Relaxed structures from a DFT study of an O vacancy near the interface of amorphous Al2O3 on amorphous In3GaZn2O8

They can include metastable forms and reference structures, such as a clean host or a free molecule. Learned potentials proposed many of the starting structures, and made any amorphous part.

A periodic cell (Al104Ga20In60O315Zn40, charge +1, net moment 1 μB), relaxed in HSE06:
539
Lattice="11 11 0 -11 11 0 0 0 26.1985" pbc="T T T"
O -3.46 9.428 0.218
O 0.311 10.104 0.177
O 0.526 21.149 0.167
O 7.345 9.272 0.346
In -2.593 14.455 0.258
In -2.71 3.491 0.403
In 2.566 3.728 0.642
O -5.462 7.13 0.597
In 2.612 14.743 0.619
Zn -7.454 11.308 0.748
Zn 6.713 11.055 0.804
Zn 3.54 11.385 0.756
Zn -4.053 11.156 0.876
O -1.738 5.163 1.011
O -1.632 16.111 0.975
Ga -5.245 5.267 1.081
In 3.489 7.537 1.083
O 1.337 7.726 1.103
In -1.617 9.081 1.078
In 3.471 18.45 1.087
O 1.331 18.718 1.145
O -5.075 13.979 1.154
O 6.022 14.219 1.191
Ga -5.263 15.858 1.179
In -1.789 20.003 1.185
O 3.919 5.205 1.377
In 0.121 6.025 1.403
O 3.881 16.202 1.426
In 0.189 16.985 1.454
Zn 0.07 2.419 1.639
Zn 0.052 13.469 1.565
O -1.791 2.251 1.743
O -7.737 9.669 1.749
O -1.827 13.235 1.701
O 3.234 9.74 1.764
Zn 1.307 9.76 1.94
O -7.749 13.01 1.905
O 3.3 13.064 1.922
Zn -9.69 9.7 1.96
O 1.068 3.994 2.267
O 1.063 14.986 2.277
O -1.519 7.482 2.395
O -2.167 10.5 2.55
O -5.146 11.016 2.46
O 5.793 11.113 2.499
O 0.847 11.832 2.545
O -1.564 18.413 2.453
O 8.815 10.48 2.589
O -10.155 11.787 2.604
Zn -2.503 16.65 2.637
O -4.441 16.748 2.583
Zn -2.505 5.715 2.724
O -4.438 5.674 2.762
In 5.35 13.135 2.803
In -5.742 12.968 2.855
O -7.08 7.262 3.142
O 3.943 7.257 3.136
Zn 4.076 5.189 3.426
Zn 4.102 16.174 3.431
Ga -0.69 11.115 3.461
Ga 10.301 11.071 3.502
Ga -8.68 12.539 3.49
Ga 2.329 12.556 3.472
Zn -2.171 13.699 3.523
Zn -2.132 2.701 3.568
O 0.591 6.513 3.594
In -6.709 9.442 3.561
O 0.232 9.466 3.62
In 4.27 9.49 3.572
O 0.584 17.497 3.625
O 0.212 20.42 3.631
O -3.872 12.914 3.943
O -1.544 4.486 4.033
O 7.152 12.95 3.969
O -1.582 15.479 4.006
Ga -0.788 7.736 4.111
O -6.224 14.536 4.102
Ga -0.81 18.693 4.144
O -4.862 8.908 4.25
O 6.14 8.92 4.175
In -3.732 10.665 4.202
In 7.245 10.699 4.207
O -7.37 11.428 4.236
O 4.739 14.524 4.203
In 0.654 4.447 4.307
Zn 2.328 7.119 4.293
O 3.493 11.368 4.307
In 0.641 15.422 4.32
Zn 2.33 18.111 4.304
O -0.989 1.448 4.629
In -4.554 6.881 4.598
In 6.435 6.906 4.574
O -1.002 12.477 4.597
O 2.666 5.276 4.848
O 2.658 16.272 4.848
O 1.761 2.583 4.896
O 1.756 13.586 4.888
O -2.44 7.135 4.998
O -2.472 18.137 5.038
O -8.059 8.74 5.203
O 2.949 8.714 5.215
Zn 1.185 9.506 5.371
Zn 1.156 20.474 5.384
O -2.175 10.162 5.612
O 8.803 10.162 5.629
In -4.702 13.902 5.592
In 6.311 13.885 5.64
O -4.162 16.007 5.64
O -4.123 4.995 5.701
O -0.146 8.101 5.882
O -0.168 19.086 5.903
O -4.647 11.496 6.014
O 6.325 11.487 6.014
In -2.055 15.988 6.047
In -2.022 4.966 6.072
Zn -6.662 11.52 6.053
Zn 4.303 11.513 6.063
In 3.12 14.888 6.228
In 3.068 3.921 6.279
O 0.136 4.86 6.288
O -5.863 6.911 6.253
O 5.162 6.947 6.26
O 0.084 15.86 6.278
Zn 1.157 1.592 6.539
In 9.159 12.032 6.516
In -1.855 12.053 6.481
Zn 1.162 12.592 6.531
O -6.501 13.425 6.579
O 4.514 13.395 6.62
O -2.906 13.959 6.735
O -2.886 2.937 6.766
In -2.106 8.396 6.841
O -9.856 10.655 6.864
O 1.161 10.658 6.871
In -2.125 19.399 6.868
Zn 0.384 6.582 7.065
In -7.111 8.255 7.103
In 3.888 8.26 7.122
Zn 0.365 17.565 7.078
Zn -5.145 5.472 7.321
Zn -5.152 16.478 7.3
O -0.407 2.055 7.499
O -0.412 13.047 7.48
O -1.638 6.405 7.644
O -6.685 10.283 7.588
O 4.307 10.287 7.614
O -1.662 17.404 7.649
O 2.119 2.809 7.781
O 2.119 13.826 7.752
O 1.791 18.758 7.849
O 1.789 7.763 7.864
O -3.822 8.722 7.961
O 7.165 8.743 7.991
In -4.552 10.741 8.006
In 6.435 10.757 8.021
O 4.151 4.719 8.076
O 4.167 15.705 8.086
Ga 0.93 9.467 8.221
Ga 0.93 20.46 8.219
O -2.637 11.557 8.399
O 8.36 11.553 8.43
In -6.989 13.516 8.694
In 3.997 13.531 8.706
O -0.819 9.128 8.784
In -3.231 13.77 8.837
O -0.817 20.117 8.776
O -4.177 4.822 8.924
O -5.048 12.706 8.923
O 5.953 12.714 8.936
In 7.773 13.776 8.867
O -4.198 15.816 8.901
In 0.352 2.995 9.135
In 0.354 14.002 9.106
O -6.622 8.014 9.203
O 4.367 8.02 9.222
Zn -2.363 5.59 9.256
Zn -2.386 16.586 9.253
O -1.575 3.835 9.741
O -1.583 14.83 9.708
Zn 2.253 7.509 9.821
O -9.169 9.63 9.827
O 1.819 9.641 9.836
In -7.033 10.077 9.845
Zn 2.259 18.505 9.805
In -4.448 8.126 9.857
In 6.541 8.143 9.883
In 3.953 10.089 9.859
In 4.786 5.215 10.04
O -7.707 12.032 9.963
O 3.279 12.051 9.98
In 4.795 16.21 10.047
O -4.92 10.154 10.166
O 6.063 10.172 10.196
In -1.746 11.092 10.199
In 9.252 11.1 10.229
O -0.112 1.286 10.342
Ga -0.866 8.061 10.345
O -0.126 12.302 10.33
Ga -0.871 19.051 10.334
O 1.766 3.778 10.414
O -2.51 7.194 10.413
O 1.787 14.768 10.384
O -2.518 18.191 10.411
O 0.505 6.92 10.647
O 0.507 17.913 10.624
Zn -9.452 11.43 10.658
Zn 1.525 11.438 10.66
O -6.421 14.262 10.7
O 4.591 14.262 10.717
Zn 5.937 12.648 10.932
Zn -5.063 12.658 10.927
O -3.048 12.678 10.887
O 7.957 12.694 10.915
O 3.188 17.321 11.045
O 3.179 6.317 11.055
O -5.011 6.505 11.136
O 5.979 6.504 11.133
O -1.175 9.52 11.524
O -1.179 20.51 11.519
Ga -8.047 13.832 11.572
Ga 2.954 13.814 11.562
In 1.39 16.335 11.838
In -1.806 2.988 11.915
In 1.379 5.342 11.87
In -1.806 13.976 11.871
O -7.284 9.527 12.009
O 3.709 9.525 12.013
Zn -3.16 6.426 12.165
Zn -3.166 17.41 12.157
In -6.533 7.479 12.285
In 4.456 7.472 12.293
O 2.088 12.348 12.303
O -8.9 12.353 12.299
O -0.174 14.996 12.419
O -0.189 4.018 12.485
O -3.07 15.545 12.616
O -3.043 4.574 12.681
O -4.79 8.541 12.727
O 6.204 8.532 12.728
O -5.653 12.219 12.694
O 5.334 12.21 12.694
Zn -5.489 10.332 12.791
Zn 5.51 10.322 12.78
O 2.874 15.137 12.84
O 2.886 4.15 12.85
O -0.974 1.416 13.315
Ga -1.088 8.978 13.31
O -0.984 12.416 13.308
Ga -1.098 19.967 13.304
O -2.316 7.596 13.52
O -2.328 18.589 13.511
Ga 0.849 1.452 13.601
In -8.549 9.433 13.649
Ga 0.835 12.459 13.598
In 2.458 9.453 13.662
O 0.604 19.386 13.745
O 0.613 8.398 13.756
O 0.875 5.684 14.033
O 3.398 7.535 14.017
O 0.858 16.679 13.995
O 3.396 18.515 14.002
Al -0.067 15.226 14.142
Al -0.032 4.22 14.213
Ga -5.095 13.033 14.214
Ga 5.894 13.01 14.216
Al -3.545 4.199 14.318
O -5.322 14.875 14.264
O 5.645 14.859 14.27
Al -3.481 15.212 14.299
Zn 3.85 4.461 14.383
Zn 3.818 15.474 14.377
O -3.293 13.413 14.474
O 7.7 13.412 14.467
In -3.884 8.522 14.596
In 7.109 8.514 14.6
O -9.651 10.952 14.55
O 1.356 10.975 14.563
O -4.642 10.467 14.682
O 6.343 10.462 14.683
O 0.913 13.897 14.746
O 0.963 2.878 14.751
O -1.581 9.947 14.833
O 9.413 9.937 14.825
Al 0.724 18.087 14.948
Al 0.744 7.104 14.968
O -1.573 15.5 15.022
O -1.493 4.446 15.207
In -1.855 12.091 15.216
In 9.156 12.086 15.217
O -3.712 5.665 15.399
O -3.731 16.691 15.381
O -7.948 9.367 15.721
O 3.06 9.389 15.736
Al -7.376 7.62 15.845
O 4.05 5.77 15.911
O -0.798 7.266 15.878
Al 3.634 7.636 15.858
O -5.38 7.671 15.944
O -5.741 12.571 15.942
O 5.244 12.569 15.942
O 4.041 16.765 15.913
O -0.815 18.249 15.867
Al -2.03 5.982 16.002
O 5.616 7.677 15.963
Al -2.037 16.953 15.963
O 1.923 6.888 16.23
Al -9.189 10.516 16.249
O 1.903 17.866 16.209
O 3.026 3.524 16.287
Al -1.239 8.973 16.309
Al 1.82 10.543 16.261
Al -4.844 11.066 16.299
Al 6.151 11.065 16.301
O 2.994 14.531 16.284
Al -1.247 19.96 16.299
Al 5.762 5.849 16.411
Al -5.246 5.856 16.411
Al 1.247 2.638 16.516
Al 1.197 13.652 16.501
O -2.926 8.467 16.619
O 8.065 8.487 16.63
O -0.593 2.06 16.693
Al 2.39 5.196 16.692
O -0.632 13.077 16.707
Al 2.367 16.193 16.706
O -3.167 11.41 16.804
O 7.832 11.415 16.785
O 0.287 9.738 16.931
O -8.937 12.126 16.873
O 2.036 12.16 16.887
Al 4.536 13.882 16.947
O 0.281 20.711 16.93
O 0.678 4.328 17.029
Al -6.452 13.867 16.962
O 0.631 15.311 17.084
O 5.726 15.19 17.24
Al -1.211 3.628 17.3
O -5.268 15.184 17.253
O -5.499 9.848 17.396
O 5.496 9.858 17.409
Al -4.466 8.275 17.488
Al 6.525 8.28 17.492
Al -1.23 14.58 17.451
O -2.114 16.16 17.55
O -2.098 5.213 17.601
O 8.05 13.919 17.777
O -7.157 7.749 17.853
O 3.85 7.766 17.872
O -2.966 13.898 17.878
O -4.389 6.418 17.971
O -4.381 17.408 17.988
Al -3.731 4.475 18.11
Al -3.74 15.473 18.142
O -8.419 10.249 18.22
O 2.585 10.29 18.224
Al -6.921 9.403 18.322
Al 4.071 9.421 18.334
Al 7.922 12.27 18.32
O 2.56 5.314 18.444
Al -3.087 12.236 18.355
O 4.197 13.06 18.449
O -6.81 13.024 18.451
O 2.532 16.311 18.455
Al 0.828 9.638 18.662
Al -8.472 12.122 18.698
Al 2.545 12.162 18.701
Al 0.831 20.617 18.664
O 1.443 2.588 18.777
O 1.407 13.573 18.837
Al 2.694 6.974 18.94
Al 2.706 17.967 18.948
Al 1.107 4.388 19.047
O -0.785 3.525 19.131
Al 1.099 15.378 19.097
O 1.329 8.03 19.165
O -4.185 8.558 19.242
O 6.791 8.559 19.249
O -4.541 11.638 19.18
O 6.47 11.653 19.153
O 1.316 18.994 19.162
O -0.858 9.103 19.251
O 9.326 11.924 19.342
O -0.822 14.503 19.253
O -0.844 20.108 19.288
O 0.062 5.78 19.442
O -1.679 11.894 19.379
Al -0.117 1.886 19.488
O -10.228 11.225 19.53
O 0.03 16.748 19.525
O 0.768 11.198 19.591
Al -0.12 12.853 19.568
Al -3.787 6.827 19.687
Al -3.798 17.843 19.698
O -3.506 4.764 19.864
Al -1.559 5.063 19.898
Al -0.337 7.459 19.897
Al 5.076 12.59 19.949
O -3.526 15.759 19.917
Al -0.343 18.454 19.926
O -2.075 6.832 20.02
Al -5.969 12.556 19.954
Al -1.582 16.063 20.023
O -2.09 17.831 20.039
O -6.481 9.382 20.117
O 4.51 9.408 20.141
Al 9.489 10.401 20.24
Al -4.635 10.015 20.275
Al 6.369 10.039 20.259
Al -1.524 10.355 20.253
O -7.671 11.875 20.4
O 3.346 11.936 20.389
O 3.424 6.813 20.539
O 3.459 17.776 20.527
O 1.886 4.342 20.894
O -5.059 6.414 20.878
O 5.923 6.442 20.897
O 5.94 13.858 20.949
O 1.862 15.31 20.889
O 7.965 10.258 21.018
O -5.208 13.912 20.989
O -3.038 10.217 21.061
O 0.453 1.94 21.23
Al -6.183 7.779 21.272
Al 4.817 7.834 21.254
O 0.425 12.896 21.307
Al -4.9 15.709 21.346
Al 6.157 15.66 21.305
Al -10.055 11.225 21.425
O -5.446 11.399 21.381
O 5.56 11.401 21.376
O -8.966 9.83 21.522
Al -7.246 10.45 21.465
Al 3.791 10.572 21.464
Al 0.935 11.173 21.472
O -1.166 4.672 21.596
O 0.147 7.45 21.61
O 2.108 9.832 21.596
Al 2.974 16.491 21.627
O 0.136 18.448 21.637
Al 2.931 5.555 21.665
O -0.6 10.377 21.734
O 10.391 10.47 21.731
O -1.281 15.721 21.75
O -4.861 8.81 21.934
O 6.171 8.834 21.95
Al 1.368 3.132 22.058
Al 1.383 14.101 22.074
Al 6.572 12.707 22.242
O 4.375 15.534 22.199
Al -4.611 12.733 22.251
O 4.377 4.752 22.395
Al 1.687 8.145 22.402
Al 1.673 19.18 22.386
Al 0.084 5.774 22.492
O 3.658 8.148 22.62
O -7.383 8.324 22.552
Al -3.45 9.509 22.615
Al 7.565 9.639 22.612
Al 0.169 16.787 22.553
O -2.923 13.187 22.7
O 8.191 13.357 22.672
O -3.83 4.853 22.83
O 1.845 6.312 22.816
O 1.943 17.349 22.76
Al -2.32 14.914 22.913
O -3.899 15.837 22.902
Al -2.163 4.143 22.971
O 2.741 13.388 22.996
O -8.219 13.461 22.96
O 0.619 4.051 23.315
O -7.037 10.909 23.264
O 3.918 10.934 23.288
O 0.686 15.09 23.287
O -2.043 8.851 23.442
Al -0.567 9.961 23.426
O -9.974 11.45 23.398
Al -0.545 21.074 23.431
O 8.968 8.967 23.464
O 7.103 11.17 23.497
O 0.951 11.39 23.456
Al 4.145 14.336 23.488
Al -6.865 14.417 23.545
O -3.995 10.967 23.602
O -1.208 5.874 23.748
O 5.531 13.203 23.66
O -5.455 13.344 23.696
O 0.712 8.777 23.849
Al -8.344 11.901 23.814
Al 2.575 11.856 23.886
O 0.703 19.829 23.859
O -6.038 6.411 24.039
O -0.757 17.057 24.011
Al -4.5 5.73 24.231
Al -6.92 7.862 24.181
Al 5.429 11.108 24.243
Al -2.704 12.165 24.19
Al 8.548 12.546 24.244
Al 4.146 8.173 24.268
Al -5.645 10.71 24.338
Al -1.789 7.355 24.419
Al -4.365 16.749 24.375
Al -1.597 18.485 24.422
O -1.251 11.26 24.533
O -1.713 14.621 24.533
O -1.655 3.38 24.602
O 9.856 11.382 24.568
O 5.433 9.358 24.689
O 5.298 6.878 24.755
O -3.484 7.074 24.833
O -5.662 9.027 24.793
O -3.278 18.08 24.813
Al 0.008 15.099 24.896
Al 0.072 3.862 24.957
O 2.794 8.258 25.337
Al 0.424 11.692 25.334
O -6.958 14.396 25.316
O 4.049 14.394 25.265
O 2.786 19.057 25.338
Al 0.574 0.653 25.352
Al 6.502 8.199 25.466
O -8.599 11.776 25.494
O -4.442 4.562 25.562
Al 0.972 8.461 25.622
O 2.257 11.769 25.572
O -3.559 12.744 25.616
O 7.44 12.816 25.618
Al -5.352 13.433 25.603
Al 5.718 13.647 25.636
Al 1.002 19.494 25.649
O -4.377 15.607 25.704
O -0.778 7.787 25.787
Al -4.493 8.169 25.807
O -5.822 11.657 25.825
O 0.251 13.423 25.777
O 0.456 2.363 25.878
O 5.163 11.823 25.872
O -0.792 18.992 25.882
O 1.038 4.954 25.956
O 1.118 15.963 25.981
